Relaxed structures from a DFT study of the gas-phase abstraction NbCl5 + SiCl3 → NbCl4 + SiCl4

They can include metastable forms and fragments. Learned potentials proposed many of the starting structures.

The reactants' complex (8 Cl, 1 Nb and 1 Si atoms, doublet), relaxed in ωB97X-D3(BJ):
10
pbc="F F F"
Nb -1.128 0.567 -0.925
Cl -1.074 2.763 -0.29
Cl -2.115 0.739 -2.906
Cl 1.095 0.776 -1.579
Cl -0.754 -1.728 -0.878
Cl -2.948 0.231 0.417
Cl 0.183 0.308 1.602
Si 1.72 -0.984 0.991
Cl 3.465 -0.026 1.415
Cl 1.557 -2.645 2.155
